Relaxed structures from a DFT study of the (31-41) twin boundary in AlB2-type TiB2

They can include metastable forms and reference structures, such as a clean host or a free molecule. Learned potentials proposed many of the starting structures, and made any amorphous part.

One form of the boundary (68 B and 34 Ti atoms), relaxed in r2SCAN:
102
Lattice="4.4195 0 0 -1.5931 8.151 0 0 0 24.5355" pbc="T T T"
Ti 1.978 7.289 0.007
B 2.115 4.922 0.132
B 1.07 3.605 0.617
Ti 1.204 1.232 0.717
B -0.232 7.001 0.82
B 3.163 5.674 1.325
B 3.409 0.962 1.537
Ti 3.274 3.319 1.452
B 0.8 7.774 1.98
Ti 0.959 5.396 2.145
B 1.056 3.057 2.285
B -0.008 1.739 2.733
Ti -1.413 7.489 2.812
B 3.18 5.11 3.003
Ti 2.189 1.451 3.543
B 2.113 3.793 3.498
B 0.825 7.2 3.595
B -0.13 5.873 4.182
Ti -0.121 3.534 4.333
B -0.105 1.216 4.389
B 1.768 7.949 4.83
Ti 2.177 5.562 5.041
B 2.04 3.196 5.157
Ti -0.443 7.851 5.305
B 0.918 1.927 5.579
B 0.142 5.785 5.978
Ti 3.055 1.391 6.504
B 1.395 7.136 6.461
B 2.696 3.722 6.668
B -0.684 4.956 7.193
B 0.783 1.543 7.351
Ti -0.798 7.233 7.548
B 1.769 2.882 7.898
Ti 1.552 5.235 8.012
B 1.456 7.623 8.139
B 4.105 0.808 8.568
Ti -0.45 3.154 8.693
B -0.621 5.478 8.873
B 0.441 6.832 9.35
Ti 1.895 1.078 9.42
B 1.761 3.422 9.554
B 2.779 4.741 10.048
B 4.101 1.356 10.245
Ti 2.644 7.125 10.168
B 0.714 2.672 10.737
Ti 0.579 5.028 10.867
B 0.436 7.404 10.986
B 3.065 0.586 11.438
Ti 2.923 2.947 11.567
B 2.79 5.307 11.701
B -0.591 6.633 12.163
Ti 0.849 0.862 12.275
B 0.712 3.229 12.4
B 1.756 4.546 12.885
Ti 1.623 6.919 12.985
B 3.058 1.15 13.088
B -0.336 2.477 13.593
Ti -0.448 4.832 13.72
B -0.583 7.189 13.805
B 2.026 0.377 14.248
Ti 1.867 2.755 14.413
B 1.77 5.094 14.553
B 2.834 6.412 15
Ti 4.239 0.662 15.079
B -0.354 3.041 15.271
B 0.714 4.358 15.765
Ti 0.638 6.7 15.811
B 2.001 0.951 15.863
B 2.957 2.278 16.45
Ti 2.948 4.617 16.601
B 2.931 6.936 16.657
B 1.058 0.202 17.097
Ti 0.65 2.589 17.309
B 0.786 4.955 17.425
Ti 3.269 0.3 17.573
B 1.908 6.224 17.846
B 2.684 2.366 18.246
B 1.431 1.015 18.729
Ti -0.229 6.76 18.772
B 0.13 4.429 18.936
B 3.51 3.195 19.461
B 2.044 6.608 19.619
Ti 3.625 0.918 19.815
B 1.057 5.27 20.166
Ti 1.274 2.916 20.28
B 1.37 0.528 20.407
B -1.278 7.343 20.836
Ti 3.277 4.997 20.961
B 3.448 2.673 21.141
B 2.386 1.319 21.618
Ti 0.931 7.073 21.687
B 1.066 4.729 21.822
B 0.048 3.41 22.316
Ti 0.183 1.026 22.436
B -1.275 6.795 22.513
B 2.113 5.479 23.005
Ti 2.247 3.123 23.135
B 2.39 0.747 23.254
B -0.239 7.565 23.706
Ti -0.096 5.204 23.835
B 0.036 2.844 23.968
B 3.417 1.518 24.431

One form of the boundary (140 B and 70 Ti atoms), relaxed in r2SCAN:
210
Lattice="8.8389 0 0 2.8264 8.151 0 0 0 25.6688" pbc="T T T"
B 2.104 2.394 0.444
B 6.514 2.397 0.446
Ti 2.241 0.023 0.558
Ti 6.661 0.029 0.573
B 5.213 5.803 0.681
B 9.621 5.804 0.682
B 4.174 4.475 1.158
B 8.59 4.483 1.164
Ti 4.31 2.114 1.269
Ti 8.727 2.115 1.28
B 2.86 7.888 1.381
B 7.275 7.895 1.392
B 6.242 6.57 1.871
B 10.66 6.561 1.852
Ti 1.962 4.198 1.987
Ti 6.383 4.209 1.992
B 2.112 1.831 2.096
B 6.508 1.842 2.103
B 1.081 0.504 2.537
B 5.473 0.513 2.577
Ti 4.036 6.273 2.674
Ti 8.448 6.295 2.707
B 4.171 3.921 2.829
B 8.585 3.933 2.829
B 3.138 2.594 3.301
B 7.538 2.62 3.288
Ti 3.283 0.22 3.401
Ti 7.682 0.223 3.364
B 10.659 5.993 3.514
B 6.242 6.008 3.551
B 5.213 4.678 4.015
B 9.631 4.683 4.013
Ti 0.934 2.313 4.108
Ti 5.332 2.316 4.128
B 3.934 8.053 4.157
B 8.281 8.091 4.252
B 2.878 6.746 4.61
B 7.269 6.785 4.714
B 7.528 2.064 4.926
Ti 2.985 4.403 4.854
Ti 7.402 4.434 4.876
B 3.141 2.018 4.968
B 2.113 0.686 5.395
B 6.482 0.72 5.395
Ti 5.065 6.481 5.555
Ti 9.513 6.487 5.554
B 5.202 4.127 5.666
B 9.631 4.132 5.664
Ti 8.712 0.392 5.874
B 4.146 2.798 6.137
B 8.568 2.799 6.108
Ti 4.299 0.36 6.368
B 1.94 0.148 6.985
B 6.591 0.165 6.977
Ti 1.906 2.449 6.996
Ti 6.382 2.466 6.984
B 6.045 4.84 7.046
B 10.466 4.86 7.062
B 7.122 6.116 7.41
B 2.697 6.153 7.48
B 4.118 2.731 7.849
B 8.531 2.762 7.869
Ti 8.652 0.394 8.087
B 5.138 4.064 8.324
B 9.557 4.076 8.34
Ti 4.991 6.464 8.427
Ti 9.385 6.458 8.446
B 2.069 0.656 8.589
B 6.411 0.69 8.568
B 3.1 1.975 9.015
B 7.466 2.024 9.041
Ti 2.92 4.344 9.108
Ti 7.338 4.38 9.107
B 2.794 6.674 9.236
B 7.19 6.748 9.151
B 8.214 8.055 9.714
B 3.866 8.015 9.789
Ti 0.882 2.277 9.867
Ti 5.271 2.272 9.853
B 5.149 4.632 9.961
B 9.559 4.639 9.972
B 6.184 5.966 10.406
B 10.596 5.952 10.44
Ti 3.221 0.181 10.564
Ti 7.617 0.178 10.592
B 3.077 2.552 10.673
B 7.478 2.571 10.684
B 4.109 3.874 11.149
B 8.522 3.883 11.152
Ti 3.974 6.228 11.276
Ti 8.381 6.243 11.253
B 1.014 0.449 11.413
B 5.413 0.456 11.378
B 2.049 1.783 11.864
B 6.446 1.79 11.859
Ti 1.898 4.154 11.984
Ti 6.318 4.158 11.982
B 6.183 6.521 12.083
B 10.6 6.518 12.1
B 2.799 7.841 12.576
B 7.216 7.846 12.569
Ti 4.247 2.063 12.69
Ti 8.667 2.066 12.676
B 4.111 4.431 12.812
B 8.526 4.438 12.809
B 5.151 5.754 13.28
B 9.561 5.757 13.279
Ti 5.004 8.122 13.407
Ti 9.424 8.128 13.393
B 2.044 2.347 13.517
B 6.452 2.348 13.516
B 3.075 3.668 13.998
B 7.492 3.676 13.993
Ti 2.938 6.036 14.114
Ti 7.355 6.038 14.103
B 4.39 0.256 14.227
B 8.805 0.263 14.215
B 1.005 1.59 14.687
B 5.423 1.581 14.705
Ti 5.283 3.942 14.826
Ti 9.704 3.953 14.821
B 5.157 6.309 14.938
B 9.554 6.32 14.931
B 6.192 7.638 15.411
B 10.584 7.647 15.372
Ti 3.218 1.856 15.542
Ti 7.63 1.878 15.508
B 3.081 4.218 15.663
B 7.495 4.23 15.663
B 4.127 5.531 16.123
B 8.527 5.557 16.135
Ti 3.983 7.928 16.198
Ti 8.382 7.931 16.236
B 1.006 2.159 16.348
B 5.424 2.143 16.385
B 2.035 3.468 16.848
B 6.452 3.474 16.85
Ti 10.731 5.838 16.943
B 7.731 0.098 16.992
Ti 6.334 5.835 16.962
B 3.384 0.06 17.086
B 8.787 1.405 17.444
B 4.396 1.366 17.549
Ti 4.263 3.717 17.711
Ti 8.681 3.748 17.688
B 4.138 6.087 17.761
B 8.524 6.133 17.802
B 5.183 7.431 18.23
B 9.552 7.465 18.23
Ti 2.152 1.664 18.388
Ti 6.601 1.67 18.39
B 2.034 4.019 18.498
B 6.463 4.025 18.5
Ti 2.953 7.759 18.708
B 3.097 5.352 18.943
B 7.52 5.353 18.972
Ti 7.366 7.791 19.202
Ti 5.283 5.685 19.819
Ti 9.759 5.702 19.83
B 5.075 7.986 19.812
B 9.725 8.003 19.82
B 1.2 3.291 19.896
B 5.62 3.311 19.88
B 4.543 2.035 20.245
B 8.969 1.998 20.314
B 3.134 5.389 20.704
B 7.547 5.42 20.684
Ti 3.013 7.757 20.921
B 2.108 4.075 21.175
B 6.527 4.087 21.158
Ti 2.28 1.693 21.281
Ti 6.674 1.687 21.262
B 5.254 7.461 21.403
B 9.596 7.495 21.424
B 8.565 6.176 21.849
Ti 4.327 3.771 21.941
Ti 8.745 3.807 21.942
B 4.199 6.127 21.876
B 4.475 1.403 21.985
B 8.871 1.477 22.07
B 3.451 0.096 22.548
B 7.8 0.136 22.624
Ti 6.394 5.879 22.688
Ti 10.783 5.874 22.701
B 2.106 3.512 22.807
B 6.516 3.519 22.796
B 5.481 2.185 23.241
B 1.069 2.199 23.274
Ti 4.048 7.973 23.426
Ti 8.444 7.97 23.399
B 4.187 5.58 23.518
B 8.588 5.599 23.507
B 3.143 4.268 23.987
B 7.556 4.277 23.984
Ti 3.284 1.908 24.087
Ti 7.691 1.923 24.11
B 6.253 7.695 24.213
B 10.651 7.702 24.247
B 5.219 6.361 24.694
B 9.616 6.368 24.699
Ti 5.347 3.993 24.816
Ti 9.767 3.997 24.818
B 1.066 1.633 24.934
B 5.482 1.63 24.918
B 4.449 0.305 25.403
B 8.866 0.31 25.411
Ti 2.998 6.085 25.511
Ti 7.418 6.088 25.524
B 3.139 3.713 25.643
B 7.555 3.72 25.646

One form of the boundary (136 B and 68 Ti atoms), relaxed in r2SCAN:
204
Lattice="8.8389 0 0 -1.5931 8.151 0 0 0 24.5562" pbc="T T T"
Ti 2.054 7.159 0.014
Ti 6.468 7.152 0.007
B 2.192 4.793 0.136
B 6.612 4.789 0.142
B 1.151 3.461 0.597
B 5.569 3.473 0.619
Ti 1.289 1.085 0.704
Ti 5.709 1.1 0.725
B -0.159 6.871 0.832
B 4.265 6.875 0.829
B 7.653 5.55 1.335
B 3.235 5.554 1.327
Ti 3.363 3.198 1.445
Ti 7.774 3.171 1.427
B 3.483 0.83 1.544
B 7.92 0.8 1.522
B 0.871 7.636 2.004
B 5.308 7.637 1.998
B 1.166 2.881 2.23
Ti 1.033 5.268 2.157
Ti 5.448 5.277 2.154
B 5.546 2.933 2.29
B 0.1 1.527 2.702
B 4.477 1.622 2.74
Ti 3.066 7.372 2.823
Ti -1.315 7.344 2.856
B 3.24 5.003 3.006
B 7.672 4.989 3.019
B 2.197 3.651 3.449
Ti 2.247 1.273 3.55
B 6.596 3.692 3.498
Ti 6.712 1.326 3.558
B 0.872 7.085 3.644
B 5.34 7.075 3.629
Ti -0.041 3.271 4.061
B -0.073 5.738 4.207
B 4.341 5.775 4.202
Ti 4.347 3.435 4.302
B 0.061 0.95 4.37
B 4.358 1.129 4.4
B 1.798 7.888 4.841
B 6.284 7.846 4.91
B 2.134 3.072 5.101
Ti 2.205 5.506 5.058
Ti 6.648 5.505 5.087
B 6.54 3.136 5.16
Ti 4.023 7.774 5.255
B 0.96 1.693 5.572
B 5.373 1.87 5.584
B 4.583 5.769 6.02
B 0.157 5.946 6.008
Ti 0.4 3.699 6.337
B 1.324 7.212 6.432
Ti 3.025 1.429 6.505
Ti 7.421 1.431 6.534
B 5.757 7.147 6.491
B 2.662 3.77 6.682
B 7.014 3.812 6.751
B 3.684 5.025 7.222
B -0.858 5.205 7.192
Ti -0.869 7.51 7.29
B 0.718 1.7 7.39
B 5.143 1.663 7.385
Ti 3.582 7.347 7.531
B 6.088 3.009 7.948
B 1.717 3 7.963
Ti 5.87 5.349 8.042
Ti 1.496 5.402 8.034
B 5.819 7.727 8.143
B 1.38 7.767 8.094
B 4.049 0.914 8.573
B 8.456 0.928 8.586
Ti 3.901 3.268 8.736
Ti -0.557 3.296 8.769
B 3.722 5.602 8.89
B -0.739 5.697 8.852
B 0.33 7.009 9.302
Ti 1.825 1.202 9.438
Ti 6.249 1.193 9.435
B 4.788 6.957 9.362
B 1.685 3.561 9.594
B 6.087 3.561 9.588
B 7.106 4.906 10.048
B 2.704 4.875 10.07
Ti 6.986 7.274 10.147
Ti 2.558 7.247 10.165
B 4.03 1.474 10.257
B 8.451 1.478 10.265
B 0.642 2.8 10.763
B 5.057 2.796 10.76
Ti 0.493 5.175 10.867
Ti 4.912 5.16 10.887
B 0.353 7.548 10.973
B 4.774 7.537 10.995
B 2.989 0.713 11.45
B 7.408 0.718 11.456
Ti 2.846 3.076 11.585
Ti 7.27 3.083 11.578
B 2.707 5.444 11.714
B 7.121 5.458 11.695
B -0.677 6.783 12.156
B 3.747 6.769 12.175
Ti 0.777 0.999 12.285
Ti 5.191 0.992 12.292
B 0.634 3.362 12.421
B 5.054 3.358 12.414
B 1.677 4.678 12.897
B 6.095 4.69 12.875
Ti 1.537 7.051 13.003
Ti 5.957 7.066 12.983
B 2.981 1.276 13.107
B 7.405 1.28 13.11
B -0.407 2.601 13.613
B 4.011 2.597 13.605
Ti -0.528 4.98 13.705
Ti 3.883 4.953 13.723
B 3.763 7.321 13.822
B -0.675 7.352 13.8
B 1.938 0.514 14.276
B 6.375 0.515 14.282
Ti 1.798 2.874 14.432
Ti 6.213 2.883 14.435
B 6.08 5.27 14.508
B 1.7 5.218 14.569
B 2.769 6.529 15.018
B 7.146 6.625 14.981
Ti 4.18 0.779 15.101
Ti 8.561 0.807 15.134
B 4.005 3.148 15.284
B -0.426 3.162 15.297
B 5.049 4.5 15.727
B 0.65 4.459 15.776
Ti 0.534 6.825 15.836
Ti 4.999 6.878 15.828
B 1.906 1.076 15.908
B 6.374 1.066 15.923
Ti 7.287 4.88 16.339
B 2.905 2.376 16.48
B 7.319 2.413 16.485
Ti 2.899 4.716 16.58
B 7.185 7.201 16.648
B 2.888 7.022 16.678
B 5.448 0.263 17.119
B 0.961 0.305 17.188
Ti 5.041 2.645 17.336
Ti 0.598 2.646 17.365
B 0.706 5.015 17.438
B 5.112 5.079 17.379
Ti 3.223 0.377 17.533
B 1.873 6.281 17.862
B 6.285 6.458 17.85
B 7.089 2.205 18.286
B 2.662 2.382 18.298
Ti 6.846 4.452 18.615
B 5.922 0.939 18.71
B 1.489 1.004 18.769
Ti -0.175 6.721 18.812
Ti 4.221 6.722 18.783
B 0.232 4.339 19.029
B 4.584 4.381 18.96
B 8.104 2.946 19.47
B 3.562 3.126 19.5
Ti 8.115 0.641 19.568
B 2.103 6.488 19.663
B 6.528 6.451 19.668
Ti 3.664 0.804 19.809
B 1.158 5.142 20.226
B 5.529 5.151 20.241
Ti 5.75 2.749 20.312
Ti 1.376 2.802 20.32
B 1.426 0.424 20.421
B 5.866 0.384 20.372
B -1.211 7.223 20.864
B 3.197 7.237 20.851
Ti 3.345 4.883 21.014
Ti 7.803 4.855 21.047
B 7.985 2.454 21.13
B 3.523 2.549 21.168
B 6.916 1.142 21.58
B 2.457 1.194 21.64
Ti 5.421 6.949 21.716
Ti 0.997 6.958 21.713
B 1.159 4.59 21.866
B 5.561 4.59 21.872
B 0.14 3.245 22.326
B 4.541 3.276 22.349
Ti 0.26 0.877 22.425
Ti 4.688 0.904 22.443
B -1.205 6.673 22.543
B 3.216 6.677 22.535
B 2.189 5.355 23.038
B 6.603 5.352 23.041
Ti 6.753 2.976 23.145
Ti 2.334 2.991 23.166
B 2.472 0.614 23.273
B 6.893 0.603 23.251
B -0.162 7.433 23.734
B 4.257 7.438 23.728
Ti -0.025 5.068 23.856
Ti 4.4 5.075 23.863
B 0.124 2.693 23.973
B 4.539 2.707 23.992
B 7.923 1.368 24.434
B 3.499 1.382 24.453

One form of the boundary (68 B and 34 Ti atoms), relaxed in r2SCAN:
102
Lattice="4.4195 0 0 -1.5931 8.151 0 0 0 24.8109" pbc="T T T"
B 2.727 0.386 0.119
Ti 1.274 6.153 0.247
B 1.413 3.8 0.376
Ti 0.523 0.108 0.932
B 0.377 2.486 0.85
B -0.937 5.869 1.074
B 2.443 4.55 1.577
Ti 2.584 2.202 1.685
B 1.135 7.967 1.757
B 0.101 6.638 2.233
Ti 0.228 4.273 2.412
B 0.388 1.933 2.513
B 3.772 0.597 2.888
Ti 2.324 6.355 3.058
B 2.429 3.998 3.305
Ti 1.535 0.322 3.752
B 1.404 2.686 3.797
B 0.099 6.058 3.894
Ti 3.607 2.361 4.424
B 3.761 0.041 4.47
B 3.468 4.781 4.459
B 1.142 6.89 4.923
B 0.233 0.778 5.741
B 1.319 2.119 5.741
Ti 1.272 4.525 5.741
Ti -1.064 6.676 5.741
B 1.142 6.89 6.56
B 3.761 0.041 7.013
B 3.468 4.781 7.024
Ti 3.607 2.361 7.059
B 0.099 6.058 7.589
Ti 1.535 0.322 7.731
B 1.404 2.686 7.686
B 2.429 3.998 8.178
Ti 2.324 6.355 8.425
B 3.772 0.597 8.595
B 0.388 1.933 8.97
Ti 0.228 4.273 9.071
B 0.101 6.638 9.25
B 1.135 7.967 9.726
Ti 2.584 2.202 9.798
B 2.443 4.55 9.906
B -0.937 5.869 10.409
Ti 0.523 0.108 10.551
B 0.377 2.486 10.633
B 1.413 3.8 11.107
Ti 1.274 6.153 11.236
B 2.727 0.386 11.364
B 3.763 1.717 11.82
Ti -0.797 4.076 11.944
B -0.936 6.434 12.068
B 0.099 7.765 12.524
Ti 1.552 1.998 12.653
B 1.414 4.351 12.781
B 2.449 5.665 13.256
Ti 2.303 8.043 13.337
B 3.764 2.282 13.479
B 0.384 3.601 13.982
Ti 0.242 5.949 14.091
B 1.691 0.184 14.162
B 2.726 1.513 14.639
Ti 2.598 3.878 14.817
B 2.438 6.218 14.919
B -0.946 7.554 15.294
Ti 0.503 1.796 15.464
B 0.397 4.153 15.71
B 1.422 5.465 16.202
Ti 1.291 7.829 16.158
B 2.727 2.093 16.299
Ti -0.781 5.79 16.83
B -0.642 3.37 16.864
B -0.935 8.11 16.875
B 1.684 1.262 17.329
Ti 3.891 1.475 18.147
Ti 1.555 3.626 18.147
B 1.507 6.032 18.147
B 2.594 7.373 18.147
B 1.684 1.262 18.965
B -0.642 3.37 19.43
B -0.935 8.11 19.419
Ti -0.781 5.79 19.464
B 2.727 2.093 19.994
B 1.422 5.465 20.091
Ti 1.291 7.829 20.136
B 0.397 4.153 20.583
Ti 0.503 1.796 20.83
B -0.946 7.554 21
B 2.438 6.218 21.375
Ti 2.598 3.878 21.476
B 2.726 1.513 21.655
B 1.691 0.184 22.132
Ti 0.242 5.949 22.203
B 0.384 3.601 22.312
B 3.764 2.282 22.815
B 2.449 5.665 23.038
Ti 2.303 8.043 22.957
B 1.414 4.351 23.513
Ti 1.552 1.998 23.641
B 0.099 7.765 23.77
B -0.936 6.434 24.225
Ti -0.797 4.076 24.35
B 3.763 1.717 24.474

One form of the boundary (68 B and 34 Ti atoms), relaxed in r2SCAN:
102
Lattice="4.4195 0 0 -1.5931 8.151 0 0 0 24.3134" pbc="T T T"
B 1.141 7.556 0.36
Ti 1.282 5.184 0.473
B 1.425 2.812 0.585
B 0.384 1.489 1.057
Ti -1.068 7.273 1.187
B -0.924 4.902 1.3
B 2.461 3.576 1.772
Ti 2.593 1.205 1.889
B 1.148 6.989 2.009
B 0.113 5.666 2.482
Ti 0.248 3.294 2.594
B 0.378 0.929 2.699
B 2.18 7.756 3.21
Ti 2.32 5.387 3.313
B 2.468 3.026 3.432
B 1.396 1.704 3.877
Ti -0.032 7.482 4.025
B 0.112 5.097 4.137
Ti 3.593 1.41 4.722
B 3.509 3.761 4.68
B 2.164 7.184 4.9
B 1.198 5.801 5.297
Ti 1.312 3.507 5.366
B 1.388 1.131 5.463
Ti -1.045 5.625 6.095
B -1.06 7.908 6.188
B 0.935 8.089 6.169
B 3.838 0.991 6.924
B 1.143 5.373 7.005
Ti 3.664 3.265 7.083
B 0.117 7.048 7.477
Ti 1.603 1.327 7.721
B 1.406 3.648 7.772
B 2.429 4.981 8.205
Ti 2.319 7.34 8.327
B 3.792 1.55 8.536
B 0.388 2.895 9
Ti 0.195 5.263 9.072
B 0.092 7.615 9.164
B 2.737 0.777 9.687
Ti 2.582 3.176 9.79
B 2.425 5.55 9.886
B -0.953 6.868 10.371
Ti 0.521 1.076 10.517
B 0.372 3.454 10.636
B 1.399 4.784 11.09
Ti 1.259 7.142 11.2
B 2.723 1.356 11.334
B 3.755 2.685 11.809
Ti -0.811 5.059 11.908
B -0.946 7.425 12.027
B 1.686 0.595 12.517
Ti 1.544 2.967 12.63
B 1.401 5.339 12.742
B 2.442 6.662 13.213
Ti 3.895 0.878 13.344
B 3.75 3.249 13.456
B 0.366 4.575 13.929
Ti 0.233 6.946 14.046
B 1.679 1.162 14.165
B 2.714 2.485 14.638
Ti 2.578 4.857 14.751
B 2.449 7.222 14.855
B 0.646 0.395 15.367
Ti 0.506 2.764 15.47
B 0.358 5.125 15.588
B 1.431 6.447 16.034
Ti 2.859 0.669 16.182
B 2.714 3.054 16.294
B -0.683 4.39 16.837
Ti -0.767 6.741 16.878
B 0.662 0.967 17.057
B 1.629 2.35 17.453
Ti 1.515 4.644 17.522
B 1.439 7.02 17.619
B 1.892 0.062 18.326
B 3.887 0.243 18.345
Ti 3.871 2.526 18.252
B -1.012 7.16 19.081
B 1.683 2.778 19.162
Ti -0.838 4.886 19.24
B 2.709 1.103 19.633
B 1.42 4.503 19.928
Ti 1.224 6.824 19.878
B 0.397 3.17 20.362
Ti 0.507 0.811 20.484
B -0.965 6.601 20.693
Ti 2.631 2.888 21.229
B 2.438 5.256 21.157
B 2.735 0.536 21.32
B 0.09 7.374 21.843
Ti 0.244 4.975 21.947
B 0.401 2.601 22.043
B 3.779 1.283 22.527
Ti 2.305 7.075 22.673
B 2.455 4.697 22.793
B 1.428 3.367 23.246
Ti 1.567 1.01 23.357
B 0.104 6.795 23.491
B -0.929 5.466 23.966
Ti 3.638 3.092 24.065
B 3.772 0.726 24.184

The cleaved cell (68 B and 34 Ti atoms, net moment 0.1 μB), relaxed in r2SCAN with forces of up to 0.14 eV/Å left:
102
Lattice="4.4195 0 0 -1.5931 8.151 0 0 0 37.5355" pbc="T T F"
B 1.013 4.181 6.767
B 0.61 5.783 6.801
B -0.138 3.036 7.075
B 1.433 7.114 7.24
Ti 2.923 1.241 7.418
B 2.682 3.596 7.414
B -0.495 4.866 7.78
Ti -0.716 7.309 8.045
B 0.645 1.596 8.099
B 1.78 2.811 8.66
Ti 1.715 5.24 8.757
B 1.481 7.609 8.876
B 4.108 0.775 9.339
Ti -0.451 3.13 9.5
B -0.538 5.481 9.548
B 0.462 6.822 10.046
Ti 1.889 1.051 10.178
B 1.762 3.414 10.297
B 2.815 4.744 10.752
Ti 2.666 7.109 10.872
B 4.106 1.329 11.005
B 0.729 2.655 11.484
Ti 0.601 5.016 11.601
B 0.456 7.384 11.708
B 3.079 0.562 12.183
Ti 2.939 2.932 12.305
B 2.812 5.298 12.421
B -0.571 6.619 12.886
Ti 0.867 0.84 13.012
B 0.725 3.215 13.139
B 1.775 4.533 13.612
Ti 1.64 6.901 13.715
B 3.073 1.131 13.827
B -0.32 2.46 14.328
Ti -0.429 4.818 14.448
B -0.566 7.174 14.534
B 2.043 0.359 14.984
Ti 1.883 2.74 15.146
B 1.787 5.079 15.284
B 2.851 6.397 15.73
Ti 4.257 0.643 15.815
B -0.339 3.026 16.005
B 0.73 4.343 16.497
Ti 0.654 6.685 16.542
B 2.018 0.934 16.597
B 2.972 2.264 17.185
Ti 2.963 4.602 17.329
B 2.948 6.92 17.388
B 1.076 0.184 17.83
Ti 0.664 2.574 18.046
B 0.802 4.939 18.157
Ti 3.29 0.286 18.308
B 1.926 6.208 18.578
B 2.697 2.35 18.982
B 1.448 0.998 19.463
Ti -0.213 6.742 19.504
B 0.147 4.412 19.67
B 3.527 3.177 20.196
B 2.06 6.592 20.351
Ti 3.638 0.9 20.551
B 1.073 5.253 20.9
Ti 1.291 2.899 21.013
B 1.386 0.512 21.143
B -1.261 7.326 21.569
Ti 3.293 4.979 21.693
B 3.466 2.656 21.876
B 2.402 1.302 22.355
Ti 0.946 7.057 22.421
B 1.083 4.712 22.556
B 0.066 3.392 23.05
Ti 0.2 1.009 23.169
B -1.259 6.779 23.249
B 2.128 5.462 23.737
Ti 2.267 3.107 23.869
B 2.408 0.731 23.992
B -0.224 7.55 24.441
Ti -0.082 5.191 24.575
B 0.059 2.822 24.699
B 3.438 1.498 25.169
Ti 1.991 7.27 25.283
B 2.129 4.904 25.395
B 1.092 3.581 25.882
Ti 1.228 1.214 25.991
B -0.223 6.995 26.094
B 3.164 5.669 26.573
Ti 3.309 3.3 26.729
B 3.433 0.945 26.817
B 0.806 7.768 27.274
Ti 0.956 5.389 27.414
B 1.096 3.023 27.551
B 0.054 1.691 28.011
Ti -1.404 7.479 28.102
B 3.164 5.097 28.252
Ti 2.244 1.39 28.832
B 2.13 3.78 28.755
B 0.808 7.195 28.929
B -0.227 5.875 29.43
Ti -0.066 3.493 29.461
B 0.047 1.123 29.662
Ti 1.993 5.696 30.126
B 1.834 7.982 30.133
Ti -0.399 7.681 30.768

The cleaved cell (68 B and 34 Ti atoms, net moment 0.9 μB), relaxed in r2SCAN with forces of up to 0.16 eV/Å left:
102
Lattice="4.4195 0 0 -1.5931 8.151 0 0 0 37.5355" pbc="T T F"
B 0.452 5.882 6.845
B 1.405 7.101 7.104
Ti 2.922 1.303 7.288
B 2.849 3.588 7.445
B -0.599 4.94 7.672
Ti -0.805 7.383 7.941
B 0.735 1.511 8.053
B 1.741 2.863 8.456
Ti 1.631 5.24 8.609
B 1.443 7.645 8.735
B 4.095 0.804 9.221
Ti -0.435 3.154 9.351
B -0.603 5.523 9.405
B 0.411 6.854 9.919
Ti 1.883 1.077 10.056
B 1.748 3.434 10.156
B 2.786 4.759 10.612
Ti 2.626 7.132 10.755
B 4.09 1.347 10.88
B 0.704 2.68 11.343
Ti 0.574 5.037 11.46
B 0.423 7.405 11.576
B 3.05 0.586 12.051
Ti 2.912 2.955 12.172
B 2.782 5.317 12.282
B -0.604 6.639 12.755
Ti 0.837 0.86 12.879
B 0.699 3.237 13.005
B 1.746 4.554 13.477
Ti 1.612 6.922 13.581
B 3.047 1.15 13.694
B -0.349 2.481 14.194
Ti -0.456 4.836 14.31
B -0.591 7.19 14.402
B 2.015 0.379 14.85
Ti 1.856 2.76 15.008
B 1.761 5.098 15.149
B 2.823 6.414 15.597
Ti 4.23 0.663 15.679
B -0.366 3.045 15.871
B 0.702 4.362 16.362
Ti 0.628 6.703 16.409
B 1.991 0.952 16.463
B 2.945 2.281 17.049
Ti 2.936 4.62 17.196
B 2.921 6.937 17.253
B 1.048 0.203 17.696
Ti 0.639 2.59 17.908
B 0.775 4.957 18.022
Ti 3.261 0.302 18.173
B 1.899 6.226 18.442
B 2.675 2.366 18.845
B 1.422 1.016 19.326
Ti -0.236 6.761 19.368
B 0.122 4.431 19.534
B 3.502 3.197 20.058
B 2.035 6.612 20.216
Ti 3.618 0.92 20.414
B 1.05 5.273 20.763
Ti 1.268 2.919 20.877
B 1.363 0.531 21.005
B -1.285 7.345 21.432
Ti 3.268 4.999 21.555
B 3.441 2.675 21.738
B 2.379 1.322 22.215
Ti 0.924 7.076 22.286
B 1.059 4.732 22.418
B 0.042 3.411 22.911
Ti 0.181 1.027 23.033
B -1.281 6.799 23.113
B 2.105 5.482 23.598
Ti 2.245 3.125 23.729
B 2.385 0.749 23.854
B -0.244 7.568 24.306
Ti -0.105 5.208 24.436
B 0.034 2.842 24.561
B 3.417 1.517 25.033
Ti 1.97 7.292 25.143
B 2.105 4.925 25.258
B 1.066 3.602 25.74
Ti 1.209 1.228 25.843
B -0.24 7.011 25.965
B 3.141 5.689 26.441
Ti 3.274 3.319 26.574
B 3.419 0.959 26.688
B 0.802 7.773 27.141
Ti 0.932 5.414 27.269
B 1.063 3.043 27.397
B 0.031 1.717 27.878
Ti -1.402 7.499 27.977
B 3.149 5.134 28.114
B 2.103 3.807 28.574
Ti 2.267 1.422 28.686
B 0.808 7.203 28.811
B -0.237 5.904 29.322
Ti -0.115 3.526 29.408
B 0.014 1.158 29.583
Ti 1.975 5.593 30.025
B 1.866 7.914 29.993
B 2.042 3.262 30.216
B 1.141 1.939 30.548
Ti -0.358 7.787 30.691
